Relaxed point defects in Ga27As26N (P1)

Each is one defect in a periodic cell, named by the atoms that it adds and removes. Nearby atoms may have rearranged, and its site needn't be the most stable one. Unless it was free, the lattice is the bulk crystal's, which may come from another functional.

Si in place of one Ga atom (As52Ga53N2Si, charge +1), relaxed in HSE06:
108
Lattice="-13.7637 0.0011 0.0001 -5.7343 13.1321 0.0014 -1.1463 -5.314 -13.2642" pbc="T T T"
As -13.787 5.438 -12.861
As -6.888 5.426 -12.862
Ga -18.337 4.673 -12.764
Ga -11.481 4.681 -12.784
As -11.488 2.223 -12.442
As -4.557 2.257 -12.402
Ga -9.15 1.421 -12.284
Ga -16.031 1.422 -12.243
As -16.069 -0.952 -11.754
As -9.176 -0.947 -11.755
Ga -13.744 -1.722 -11.715
Ga -6.845 -1.745 -11.731
As -13.766 -4.154 -11.433
As -6.892 -4.168 -11.418
Ga -17.191 8.222 -11.302
Ga -10.318 8.199 -11.306
As -17.195 5.792 -10.914
As -10.32 5.762 -10.915
Ga -14.938 4.904 -10.753
Ga -8.051 4.898 -10.762
As -8.069 2.463 -10.37
Ga -12.651 1.719 -10.307
Ga -5.744 1.727 -10.321
As -14.952 2.468 -10.345
As -12.632 -0.654 -9.818
As -5.751 -0.654 -9.829
Ga -10.203 -1.297 -9.502
Ga -3.333 -1.303 -9.497
As -16.04 9.348 -9.433
As -9.165 9.337 -9.436
Ga -13.777 8.437 -9.32
Ga -6.895 8.446 -9.329
As -6.868 6.018 -8.96
As -13.75 6.013 -8.95
Ga -18.324 5.196 -8.835
Ga -11.441 5.198 -8.821
As -11.416 2.757 -8.475
As -4.551 2.756 -8.458
Ga -16.093 1.663 -8.271
Ga -9.19 1.669 -8.287
N -9.205 -0.361 -7.984
N -2.333 -0.37 -7.974
Ga -14.15 -1.034 -7.871
Ga -7.258 -1.028 -7.882
As -19.581 9.643 -7.512
As -12.693 9.646 -7.517
Ga -17.257 8.81 -7.396
Ga -10.374 8.806 -7.392
As -17.248 6.379 -7.005
As -10.345 6.378 -6.989
Ga -14.971 5.497 -6.908
Ga -8.064 5.504 -6.902
As -14.97 3.057 -6.534
As -8.08 3.061 -6.539
Ga -12.65 2.336 -6.405
Ga -5.76 2.343 -6.38
Ga -10.212 -0.784 -6.253
Ga -3.336 -0.793 -6.237
As -12.637 -0.079 -6.14
As -5.755 -0.077 -6.14
As -16.053 9.948 -5.616
As -9.175 9.927 -5.597
Ga -13.804 9.034 -5.446
Ga -6.914 9.037 -5.428
As -13.798 6.614 -5.061
As -6.92 6.619 -5.037
Ga -11.505 5.834 -4.911
Ga -4.599 5.856 -4.897
As -11.474 3.432 -4.554
As -4.593 3.445 -4.534
Ga -16.057 2.64 -4.393
Ga -9.167 2.639 -4.4
As -9.171 0.215 -4.211
As -2.289 0.214 -4.203
Ga -13.728 -0.555 -3.993
Ga -6.85 -0.56 -4.001
As -12.644 10.159 -3.601
As -5.745 10.162 -3.588
Ga -17.193 9.422 -3.494
Ga -10.334 9.439 -3.471
As -17.191 6.999 -3.079
Ga -14.911 6.134 -2.959
As -10.36 6.979 -3.038
Ga -8.035 6.141 -2.921
Ga -12.622 2.959 -2.462
As -14.922 3.744 -2.517
As -8.028 3.743 -2.529
Ga -5.722 2.943 -2.433
Ga -10.304 -0.27 -2.065
Ga -3.432 -0.262 -2.062
As -12.609 0.536 -2.107
As -5.741 0.522 -2.112
As -16.045 10.461 -1.61
As -9.168 10.475 -1.606
Ga -13.735 9.682 -1.482
Ga -6.866 9.676 -1.479
As -13.708 7.238 -1.099
As -6.874 7.265 -1.106
Si -11.464 6.478 -0.983
Ga -4.567 6.475 -0.98
As -11.465 4.125 -0.595
As -4.581 4.061 -0.581
Ga -2.29 3.247 -0.39
Ga -9.145 3.28 -0.401
As -2.295 0.823 -0.164
As -9.191 0.851 -0.172
Ga -13.759 0.024 -0.003
Ga -6.889 0.042 -0.002

Si in place of one Ga atom (As52Ga53N2Si, atomic moments summing to 0.6 μB), relaxed in HSE06:
108
Lattice="-13.7637 0.0011 0.0001 -5.7343 13.1321 0.0014 -1.1463 -5.314 -13.2642" pbc="T T T"
Ga -14.908 -5.284 -13.258
As -13.784 5.448 -12.87
As -6.886 5.426 -12.863
Ga -18.335 4.67 -12.761
Ga -11.482 4.672 -12.793
As -11.498 2.218 -12.434
As -4.559 2.252 -12.396
Ga -9.157 1.412 -12.287
Ga -16.03 1.418 -12.231
As -16.077 -0.962 -11.76
As -9.168 -0.957 -11.77
Ga -13.746 -1.72 -11.7
Ga -6.84 -1.746 -11.736
As -13.766 -4.152 -11.421
As -6.89 -4.171 -11.419
Ga -17.191 8.225 -11.297
Ga -10.317 8.187 -11.296
As -10.327 5.745 -10.919
As -17.194 5.795 -10.912
Ga -14.931 4.908 -10.762
Ga -8.051 4.897 -10.761
As -8.073 2.46 -10.375
Ga -12.657 1.709 -10.295
Ga -5.745 1.72 -10.309
As -14.949 2.489 -10.348
As -12.613 -0.664 -9.806
As -5.759 -0.665 -9.833
Ga -10.196 -1.288 -9.511
Ga -3.336 -1.296 -9.493
As -9.176 9.341 -9.446
As -16.036 9.35 -9.431
Ga -13.774 8.44 -9.319
Ga -6.904 8.459 -9.315
As -13.746 6.014 -8.95
As -6.876 6.031 -8.959
Ga -18.333 5.203 -8.832
Ga -11.438 5.198 -8.815
As -11.412 2.757 -8.473
As -4.55 2.775 -8.462
Ga -16.095 1.661 -8.281
Ga -9.189 1.669 -8.289
N -9.203 -0.358 -7.984
N -2.339 -0.363 -7.983
Ga -14.164 -1.029 -7.878
Ga -7.257 -1.023 -7.88
As -19.557 9.644 -7.51
As -12.687 9.651 -7.517
Ga -17.254 8.796 -7.394
Ga -10.363 8.817 -7.388
As -17.234 6.372 -7.002
As -10.347 6.386 -6.981
Ga -14.961 5.484 -6.905
Ga -8.068 5.504 -6.901
As -14.958 3.057 -6.546
As -8.076 3.061 -6.544
Ga -12.647 2.317 -6.404
Ga -5.756 2.334 -6.388
Ga -10.212 -0.775 -6.251
Ga -3.34 -0.793 -6.256
As -12.627 -0.095 -6.143
As -5.769 -0.087 -6.129
As -9.184 9.93 -5.577
As -16.055 9.951 -5.616
Ga -13.802 9.046 -5.447
Ga -6.918 9.045 -5.439
As -13.797 6.629 -5.067
As -6.921 6.624 -5.039
Ga -11.51 5.833 -4.906
Ga -4.6 5.849 -4.902
As -11.474 3.43 -4.554
As -4.593 3.438 -4.538
Ga -16.053 2.629 -4.412
Ga -9.167 2.638 -4.406
As -9.184 0.216 -4.196
As -2.302 0.204 -4.192
Ga -13.735 -0.549 -3.999
Ga -6.862 -0.545 -3.997
As -12.639 10.168 -3.603
As -5.747 10.166 -3.594
Ga -17.196 9.426 -3.495
Ga -10.333 9.422 -3.468
As -17.183 6.999 -3.088
Ga -14.903 6.131 -2.964
As -10.358 6.963 -3.027
Ga -8.028 6.138 -2.92
Ga -12.63 2.961 -2.465
As -14.929 3.74 -2.536
As -8.033 3.739 -2.532
Ga -5.722 2.946 -2.436
Ga -10.314 -0.265 -2.056
Ga -3.418 -0.254 -2.051
As -12.62 0.538 -2.102
As -5.73 0.528 -2.115
As -16.045 10.46 -1.608
As -9.164 10.476 -1.61
Ga -13.732 9.684 -1.487
Ga -6.864 9.675 -1.482
As -13.712 7.237 -1.093
As -6.868 7.264 -1.103
Si -11.468 6.466 -0.977
Ga -4.559 6.477 -0.985
As -11.481 4.114 -0.59
As -4.577 4.063 -0.587
Ga -9.155 3.284 -0.406
Ga -2.281 3.255 -0.399
As -9.191 0.855 -0.166
As -2.294 0.828 -0.149
Ga -6.884 0.052 -0.012

Si in place of one Ga atom (As52Ga53N2Si, charge -1), relaxed in HSE06:
108
Lattice="-13.7637 0.0011 0.0001 -5.7343 13.1321 0.0014 -1.1463 -5.314 -13.2642" pbc="T T T"
Ga -8.044 -5.301 -13.259
Ga -20.637 7.818 -13.261
As -13.785 5.418 -12.867
As -6.901 5.399 -12.858
Ga -11.467 4.64 -12.76
Ga -18.348 4.653 -12.772
As -11.45 2.209 -12.381
As -4.556 2.235 -12.395
Ga -16.026 1.394 -12.251
Ga -9.155 1.383 -12.27
Ga -13.662 -1.759 -11.839
As -16.024 -0.985 -11.756
As -9.189 -0.992 -11.768
Ga -6.857 -1.758 -11.731
As -13.77 -4.178 -11.423
As -6.882 -4.183 -11.422
Ga -17.198 8.189 -11.309
Ga -10.3 8.207 -11.297
As -17.195 5.759 -10.914
As -10.309 5.788 -10.909
Ga -14.927 4.893 -10.764
Ga -8.061 4.881 -10.754
As -8.069 2.441 -10.362
As -14.939 2.454 -10.352
Ga -12.635 1.688 -10.299
Ga -5.742 1.726 -10.312
As -12.638 -0.696 -9.843
As -5.746 -0.661 -9.833
Ga -10.205 -1.302 -9.51
Ga -3.312 -1.305 -9.518
As -16.039 9.33 -9.439
As -9.151 9.337 -9.43
Ga -13.774 8.422 -9.326
Ga -6.887 8.421 -9.329
As -13.746 5.997 -8.951
As -6.871 5.995 -8.949
Ga -18.323 5.183 -8.833
Ga -11.429 5.187 -8.835
As -11.425 2.743 -8.451
As -4.54 2.746 -8.447
Ga -16.07 1.668 -8.281
Ga -9.195 1.661 -8.279
N -9.205 -0.373 -7.979
N -2.319 -0.366 -7.99
Ga -14.137 -1.046 -7.894
Ga -7.254 -1.037 -7.884
As -19.576 9.626 -7.512
As -12.694 9.634 -7.518
Ga -17.252 8.793 -7.401
Ga -10.369 8.793 -7.397
As -17.233 6.36 -7.007
As -10.351 6.357 -6.996
Ga -14.951 5.488 -6.899
Ga -8.071 5.481 -6.894
As -14.959 3.047 -6.523
As -8.082 3.042 -6.52
Ga -12.633 2.332 -6.363
Ga -5.755 2.339 -6.368
Ga -3.324 -0.792 -6.263
Ga -10.211 -0.793 -6.243
As -12.641 -0.093 -6.146
As -5.756 -0.082 -6.139
As -16.058 9.934 -5.616
As -9.165 9.953 -5.637
Ga -13.799 9.035 -5.436
Ga -6.926 9.018 -5.438
As -13.795 6.61 -5.052
As -6.919 6.597 -5.037
Ga -11.5 5.813 -4.906
Ga -4.601 5.848 -4.903
As -11.492 3.416 -4.495
As -4.588 3.438 -4.518
Ga -16.043 2.632 -4.374
Ga -9.178 2.643 -4.377
As -9.179 0.21 -4.198
As -2.292 0.201 -4.207
Ga -13.73 -0.572 -3.992
Ga -6.86 -0.585 -3.999
As -12.641 10.14 -3.591
As -5.76 10.141 -3.599
Ga -17.208 9.408 -3.492
Ga -10.312 9.399 -3.511
As -17.203 6.981 -3.078
As -10.321 6.965 -3.103
Ga -14.921 6.114 -2.949
Ga -8.04 6.109 -2.922
As -14.893 3.723 -2.512
As -8.052 3.717 -2.485
Ga -5.746 2.926 -2.423
Ga -12.551 2.982 -2.307
Ga -10.338 -0.27 -2.053
Ga -3.426 -0.285 -2.057
As -12.633 0.536 -2.108
As -5.741 0.501 -2.109
As -16.082 10.476 -1.62
As -9.176 10.455 -1.615
Ga -13.784 9.644 -1.475
Ga -6.883 9.662 -1.483
Si -11.462 7.83 -1.187
As -13.768 7.22 -1.104
As -6.889 7.248 -1.104
Ga -4.584 6.463 -0.975
As -4.583 4.046 -0.58
As -11.464 4.332 -0.61
Ga -9.309 3.261 -0.389
Ga -2.279 3.252 -0.392
As -9.19 0.829 -0.169
As -2.292 0.82 -0.166

Te in place of one As atom (As51Ga54N2Te, charge -1), loosely relaxed in r2SCAN:
108
Lattice="-13.7637 0.0011 0.0001 -5.7343 13.1321 0.0014 -1.1463 -5.314 -13.2642" pbc="T T T"
Ga -8.039 -5.294 -13.26
As -13.779 5.417 -12.869
As -6.874 5.447 -12.911
Ga -18.339 4.649 -12.773
Ga -11.464 4.664 -12.779
Ga -9.234 1.377 -12.368
As -11.5 2.248 -12.397
As -4.578 2.238 -12.412
Ga -16.043 1.425 -12.271
Ga -6.843 -1.748 -11.753
As -16.028 -0.957 -11.773
As -9.176 -0.977 -11.796
Ga -13.697 -1.737 -11.723
As -13.758 -4.169 -11.416
As -6.902 -4.168 -11.415
Ga -17.196 8.173 -11.283
Ga -10.318 8.239 -11.311
As -17.196 5.745 -10.922
As -10.339 5.815 -10.931
Ga -14.926 4.878 -10.76
Ga -8.038 5.063 -10.813
As -14.949 2.446 -10.362
Ga -12.633 1.717 -10.284
Ga -5.627 1.677 -10.298
Te -8.128 2.472 -10.257
As -5.703 -0.7 -9.851
As -12.596 -0.673 -9.814
Ga -10.147 -1.386 -9.538
Ga -3.299 -1.303 -9.528
As -16.065 9.296 -9.441
As -9.149 9.338 -9.437
Ga -13.794 8.436 -9.316
Ga -6.881 8.451 -9.321
As -13.771 6.023 -8.961
As -6.853 6.034 -8.94
Ga -18.312 5.199 -8.828
Ga -11.471 5.218 -8.844
As -11.468 2.818 -8.471
As -4.525 2.763 -8.432
Ga -16.074 1.67 -8.275
N -9.117 -0.605 -8.059
N -2.337 -0.365 -7.987
Ga -7.222 -1.139 -7.943
Ga -14.148 -1.028 -7.867
Ga -9.61 1.384 -7.553
As -19.569 9.647 -7.511
As -12.646 9.579 -7.51
Ga -17.238 8.829 -7.365
Ga -10.344 8.768 -7.389
As -17.237 6.389 -6.996
As -10.333 6.357 -7.015
Ga -14.964 5.495 -6.9
Ga -8.055 5.489 -6.882
As -14.985 3.06 -6.52
As -8.06 3.082 -6.509
Ga -12.672 2.32 -6.405
Ga -5.776 2.314 -6.376
Ga -3.358 -0.787 -6.251
Ga -10.23 -0.652 -6.241
As -5.778 -0.111 -6.155
As -12.718 -0.105 -6.102
As -9.166 9.938 -5.61
As -16.051 10.005 -5.599
Ga -13.817 9.034 -5.448
Ga -6.909 9.048 -5.43
As -13.793 6.608 -5.057
As -6.908 6.636 -5.048
Ga -11.48 5.823 -4.928
Ga -4.611 5.841 -4.913
As -11.458 3.41 -4.559
As -4.601 3.43 -4.538
Ga -9.135 2.62 -4.373
Ga -2.303 2.641 -4.38
As -2.348 0.218 -4.185
As -9.174 0.191 -4.109
Ga -13.798 -0.553 -3.984
Ga -6.862 -0.58 -3.989
As -12.639 10.139 -3.597
As -5.751 10.163 -3.591
Ga -17.194 9.418 -3.508
Ga -10.325 9.404 -3.501
As -17.206 6.989 -3.105
As -10.327 6.979 -3.109
Ga -14.925 6.144 -2.951
Ga -8.047 6.143 -2.954
Ga -12.599 2.94 -2.456
As -14.905 3.744 -2.525
As -8.028 3.75 -2.511
Ga -5.733 2.938 -2.439
As -12.615 0.522 -2.121
As -5.753 0.516 -2.105
Ga -10.298 -0.273 -2.004
Ga -3.454 -0.261 -2.041
As -16.059 10.456 -1.609
As -9.18 10.467 -1.621
Ga -13.761 9.656 -1.484
Ga -6.883 9.666 -1.495
As -13.768 7.246 -1.108
As -6.878 7.255 -1.124
Ga -11.466 6.467 -1.003
Ga -4.578 6.463 -1.002
As -11.46 4.056 -0.594
As -4.573 4.055 -0.598
Ga -9.163 3.251 -0.412
Ga -2.27 3.258 -0.404
As -2.286 0.835 -0.168
As -9.185 0.832 -0.123
Ga -13.744 0.052 -0.015

Te in place of one As atom (As51Ga54N2Te, atomic moments summing to 0.6 μB), relaxed in r2SCAN:
108
Lattice="-13.7637 0.0011 0.0001 -5.7343 13.1321 0.0014 -1.1463 -5.314 -13.2642" pbc="T T T"
Ga -8.036 -5.296 -13.256
As -13.783 5.415 -12.865
As -6.866 5.457 -12.927
Ga -18.329 4.661 -12.768
Ga -11.468 4.667 -12.781
Ga -9.271 1.329 -12.407
As -4.562 2.243 -12.41
As -11.507 2.253 -12.385
Ga -16.028 1.423 -12.274
As -16.053 -0.955 -11.769
Ga -13.732 -1.748 -11.737
Ga -6.852 -1.744 -11.728
As -9.199 -0.996 -11.75
As -13.77 -4.174 -11.421
As -6.906 -4.165 -11.41
Ga -17.198 8.194 -11.296
Ga -10.326 8.234 -11.304
As -17.19 5.762 -10.916
As -10.349 5.805 -10.922
Ga -14.927 4.884 -10.754
Ga -8.032 5.135 -10.83
As -14.951 2.451 -10.352
Te -8.07 2.506 -10.357
Ga -12.639 1.708 -10.28
Ga -5.562 1.651 -10.285
As -12.643 -0.676 -9.829
As -5.733 -0.706 -9.8
Ga -10.233 -1.321 -9.481
Ga -3.302 -1.304 -9.511
As -16.062 9.33 -9.44
As -9.156 9.339 -9.432
Ga -13.792 8.444 -9.311
Ga -6.888 8.452 -9.319
As -13.761 6.02 -8.953
As -6.843 6.029 -8.933
Ga -18.301 5.188 -8.832
Ga -11.455 5.204 -8.822
As -11.45 2.779 -8.439
As -4.512 2.756 -8.411
Ga -16.052 1.663 -8.258
Ga -9.306 1.587 -8.091
N -2.32 -0.371 -7.97
Ga -7.283 -1.06 -7.86
Ga -14.133 -1.031 -7.867
N -9.242 -0.432 -7.932
As -19.572 9.645 -7.508
As -12.673 9.618 -7.507
Ga -17.253 8.8 -7.389
Ga -10.365 8.783 -7.393
As -17.233 6.372 -7
As -10.34 6.361 -7.005
Ga -14.954 5.49 -6.899
Ga -8.071 5.485 -6.895
As -14.954 3.052 -6.512
As -8.07 3.06 -6.511
Ga -12.644 2.325 -6.359
Ga -5.764 2.306 -6.357
Ga -10.248 -0.842 -6.202
Ga -3.33 -0.793 -6.236
As -12.655 -0.095 -6.11
As -5.746 -0.108 -6.137
As -16.068 9.902 -5.576
As -9.171 9.933 -5.614
Ga -13.801 9.02 -5.438
Ga -6.919 9.029 -5.437
As -13.794 6.603 -5.051
As -6.908 6.614 -5.059
Ga -11.484 5.837 -4.917
Ga -4.608 5.835 -4.913
As -11.466 3.432 -4.529
As -4.595 3.428 -4.525
Ga -9.167 2.618 -4.379
Ga -2.293 2.63 -4.379
As -9.186 0.191 -4.177
As -2.306 0.207 -4.184
Ga -13.753 -0.566 -3.984
Ga -6.857 -0.578 -3.999
As -12.639 10.145 -3.594
As -5.76 10.15 -3.594
Ga -17.217 9.388 -3.476
Ga -10.324 9.408 -3.5
As -17.215 6.968 -3.092
As -10.326 6.983 -3.102
Ga -8.049 6.135 -2.966
Ga -14.93 6.139 -2.946
As -14.921 3.741 -2.515
As -8.04 3.739 -2.521
Ga -5.744 2.933 -2.433
Ga -12.614 2.952 -2.438
Ga -3.448 -0.268 -2.05
As -12.614 0.535 -2.124
As -5.756 0.512 -2.106
Ga -10.315 -0.276 -2.043
As -16.06 10.458 -1.614
As -9.181 10.465 -1.618
Ga -13.762 9.657 -1.484
Ga -6.89 9.661 -1.494
As -13.765 7.247 -1.112
As -6.882 7.244 -1.13
Ga -11.469 6.466 -0.998
Ga -4.58 6.451 -0.988
As -4.594 4.048 -0.582
As -11.462 4.056 -0.584
Ga -9.169 3.239 -0.402
Ga -2.291 3.256 -0.395
As -9.184 0.818 -0.153
As -2.301 0.832 -0.165
Ga -13.755 0.059 -0.027

Te in place of one As atom (As129Ga135N5Te, charge +1), relaxed in r2SCAN:
270
Lattice="-6.8831 -7.817 13.2629 -12.6162 13.1326 0.0014 -14.9099 -5.3128 -13.2642" pbc="T T T"
As -13.773 -4.176 -11.419
As -24.076 5.772 -10.917
Ga -21.813 4.89 -10.763
As -21.83 2.462 -10.354
Ga -19.514 1.726 -10.303
As -19.513 -0.658 -9.829
Ga -17.089 -1.304 -9.512
As -17.187 -3.793 -9.439
Ga -14.924 -4.703 -9.321
As -27.51 6.006 -8.959
As -20.625 6.001 -8.957
Ga -25.201 5.187 -8.837
Ga -18.312 5.188 -8.834
As -25.192 2.755 -8.448
As -18.309 2.752 -8.447
Ga -22.963 1.671 -8.282
Ga -16.081 1.667 -8.28
N -22.973 -0.365 -7.981
N -16.093 -0.368 -7.981
Ga -21.021 -1.037 -7.883
Ga -14.144 -1.041 -7.874
As -20.723 -3.489 -7.511
As -13.837 -3.495 -7.515
Ga -18.402 -4.33 -7.4
Ga -11.517 -4.344 -7.399
As -18.381 -6.757 -7.011
As -24.115 6.365 -7.01
As -17.232 6.371 -7.006
Ga -16.103 -7.645 -6.916
Ga -21.833 5.489 -6.907
As -28.726 3.053 -6.531
As -21.846 3.053 -6.53
As -14.972 3.057 -6.525
Ga -26.406 2.336 -6.372
Ga -19.526 2.335 -6.37
Ga -12.661 2.334 -6.353
Ga -23.979 -0.789 -6.248
Ga -17.101 -0.794 -6.248
Ga -10.234 -0.833 -6.204
As -26.405 -0.081 -6.13
As -19.524 -0.085 -6.132
As -12.648 -0.087 -6.124
As -24.086 -3.19 -5.611
As -17.199 -3.195 -5.616
As -10.323 -3.222 -5.599
Ga -21.834 -4.103 -5.439
Ga -14.949 -4.113 -5.444
Ga -20.674 9.019 -5.43
As -21.825 -6.518 -5.057
As -14.943 -6.528 -5.068
As -20.672 6.604 -5.056
Ga -19.515 -7.288 -4.921
Ga -25.249 5.845 -4.917
Ga -18.36 5.844 -4.909
As -19.503 -9.693 -4.527
As -25.242 3.441 -4.529
As -18.362 3.438 -4.525
As -11.477 3.443 -4.527
Ga -29.818 2.634 -4.396
Ga -22.938 2.638 -4.393
Ga -16.059 2.64 -4.387
Ga -9.18 2.631 -4.352
As -29.825 0.211 -4.203
As -22.943 0.215 -4.204
As -16.066 0.215 -4.206
As -9.18 0.206 -4.19
Ga -27.505 -0.579 -3.995
Ga -20.624 -0.576 -3.996
Ga -13.75 -0.576 -3.99
Ga -6.857 -0.578 -3.984
As -27.553 -2.985 -3.59
As -20.673 -2.982 -3.594
As -13.791 -2.987 -3.596
As -6.899 -2.985 -3.591
Ga -25.237 -3.724 -3.5
Ga -18.359 -3.724 -3.511
Ga -11.477 -3.732 -3.483
Ga -17.194 9.417 -3.493
As -18.359 -6.144 -3.101
As -24.086 6.98 -3.096
As -17.196 6.993 -3.099
Ga -22.961 -6.987 -2.955
Ga -16.08 -6.996 -2.973
Ga -21.798 6.141 -2.947
Ga -14.917 6.146 -2.948
As -28.688 3.743 -2.519
As -21.803 3.743 -2.52
As -14.92 3.748 -2.52
As -8.033 3.748 -2.505
Ga -20.649 -10.195 -2.435
Ga -26.387 2.936 -2.438
Ga -19.5 2.944 -2.428
Ga -12.617 2.954 -2.427
Ga -30.96 -0.279 -2.062
Ga -24.079 -0.278 -2.064
Ga -17.201 -0.262 -2.064
Ga -3.433 -0.272 -2.058
As -26.388 0.517 -2.112
As -19.511 0.521 -2.113
As -12.621 0.531 -2.124
As -5.743 0.519 -2.106
Ga -10.318 -0.274 -2.048
As -24.097 -2.669 -1.617
As -17.219 -2.659 -1.629
As -10.319 -2.67 -1.618
As -16.056 10.469 -1.612
Ga -28.675 -3.476 -1.479
Ga -21.799 -3.473 -1.485
Ga -14.932 -3.467 -1.497
Ga -8.017 -3.478 -1.479
Ga -13.758 9.657 -1.478
As -21.814 -5.88 -1.11
As -14.904 -5.882 -1.144
As -20.633 7.248 -1.112
As -13.768 7.25 -1.102
Ga -26.37 -6.655 -0.985
Ga -19.517 -6.662 -1.01
Ga -12.6 -6.677 -0.998
Ga -18.324 6.482 -0.99
Ga -11.458 6.484 -0.987
As -19.5 -9.071 -0.586
As -25.227 4.052 -0.588
As -18.346 4.068 -0.584
As -11.462 4.07 -0.582
Ga -24.079 -9.878 -0.398
Ga -17.208 -9.896 -0.404
Ga -22.926 3.248 -0.397
Ga -16.049 3.262 -0.396
Ga -9.166 3.26 -0.385
As -29.821 0.819 -0.17
As -22.941 0.823 -0.172
As -16.06 0.834 -0.169
As -9.176 0.831 -0.164
As -2.294 0.828 -0.168
Ga -21.791 -13.118 -0.003
Ga -27.521 0.01 -0.003
Ga -20.642 0.018 -0.002
Ga -13.755 0.047 -0.018
Ga -6.879 0.015 0.005
As -13.755 -2.375 0.345
As -27.545 -2.402 0.395
As -20.667 -2.399 0.392
As -6.893 -2.402 0.394
As -12.632 10.731 0.398
Ga -25.232 -3.159 0.496
Ga -18.353 -3.145 0.472
Ga -11.442 -3.144 0.495
Ga -17.193 9.973 0.495
Ga -10.32 9.972 0.496
Ga -16.15 -6.484 0.836
As -11.433 -5.564 0.839
As -25.23 -5.569 0.878
As -18.386 -5.561 0.86
As -17.191 7.564 0.875
As -10.315 7.563 0.875
Ga -22.934 -6.385 1
Ga -21.749 6.743 0.989
Ga -14.892 6.747 1.003
Ga -8.018 6.747 1.003
Ga -20.622 -9.573 1.524
As -22.942 -8.765 1.504
As -16.064 -8.802 1.515
Ga -26.339 3.557 1.52
Ga -19.463 3.578 1.531
Ga -12.582 3.576 1.531
Ga -5.702 3.563 1.531
As -21.792 4.367 1.502
As -14.911 4.367 1.505
As -8.027 4.368 1.511
As -26.388 1.138 1.845
As -12.625 1.15 1.844
As -5.743 1.139 1.849
As -19.517 1.155 1.844
Ga -30.959 0.382 1.954
Ga -24.071 0.383 1.954
Ga -17.204 0.421 1.955
Ga -10.309 0.4 1.961
Ga -3.428 0.385 1.957
As -24.075 -2.044 2.345
As -17.235 -2.013 2.337
As -10.302 -2.034 2.344
As -3.432 -2.043 2.345
Ga -14.922 -2.676 2.445
Ga -21.812 -2.93 2.498
Ga -8.038 -2.926 2.501
Ga -13.785 10.207 2.501
As -21.829 -5.358 2.908
As -8.059 -5.359 2.906
Te -14.947 -5.331 2.904
As -13.797 7.776 2.911
Ga -12.427 -6.158 2.963
Ga -19.525 -6.118 2.956
Ga -18.354 7.044 2.959
Ga -11.481 7.042 2.958
As -19.522 -8.491 3.437
As -12.621 -8.513 3.446
As -18.365 4.662 3.437
As -11.485 4.659 3.438
Ga -17.107 -9.132 3.777
As -29.801 1.515 3.827
As -22.916 1.51 3.826
As -16.04 1.531 3.826
As -9.157 1.524 3.828
Ga -22.796 3.993 3.756
Ga -15.94 4.021 3.752
Ga -9.059 4.013 3.753
Ga -27.536 0.604 3.943
Ga -20.65 0.606 3.944
Ga -13.767 0.646 3.948
Ga -6.894 0.614 3.945
As -20.627 -1.819 4.304
As -13.727 -1.779 4.333
As -6.865 -1.81 4.307
Ga -18.316 -2.623 4.442
Ga -11.416 -2.62 4.422
Ga -4.552 -2.628 4.427
As -18.341 -5.07 4.82
As -11.394 -5.053 4.843
As -17.16 8.072 4.819
Ga -9.164 -6.151 4.993
Ga -14.933 6.987 4.982
Ga -16.177 -6.199 5.173
N -16.111 -8.213 5.321
N -21.816 4.946 5.284
N -14.944 4.951 5.283
Ga -14.138 -8.866 5.406
Ga -19.863 4.276 5.386
Ga -12.991 4.287 5.386
As -26.455 1.815 5.752
As -19.572 1.822 5.751
As -12.688 1.837 5.759
Ga -24.127 0.978 5.868
Ga -17.25 0.991 5.865
Ga -10.37 0.987 5.866
As -17.236 -1.437 6.257
As -10.35 -1.442 6.257
Ga -21.835 -2.322 6.36
Ga -14.968 -2.318 6.363
Ga -8.068 -2.324 6.357
As -8.069 -4.762 6.742
As -14.955 -4.762 6.775
Ga -12.634 -5.504 6.903
Ga -18.367 7.646 6.896
Ga -22.817 4.514 7.019
Ga -15.949 4.523 7.016
As -12.634 -7.915 7.138
As -18.374 5.229 7.135
As -22.93 2.116 7.651
As -16.052 2.122 7.651
Ga -20.674 1.208 7.83
Ga -13.8 1.211 7.828
As -20.673 -1.208 8.207
As -13.794 -1.21 8.205
Ga -11.484 -1.976 8.347
Ga -18.364 -1.968 8.355
As -11.474 -4.382 8.734
Ga -9.167 -5.184 8.873
As -9.179 -7.607 9.06
Ga -19.474 4.736 9.272
As -19.518 2.33 9.674
Ga -17.2 1.598 9.767
As -17.204 -0.825 10.167
As -10.333 -0.833 10.165
Ga -14.923 -1.671 10.317
As -8.039 -4.071 10.745
Ga -12.614 -4.878 10.835
As -18.358 5.831 11.153
As -16.061 2.644 11.652
As -13.77 -0.571 12.163
As -11.466 -3.756 12.682
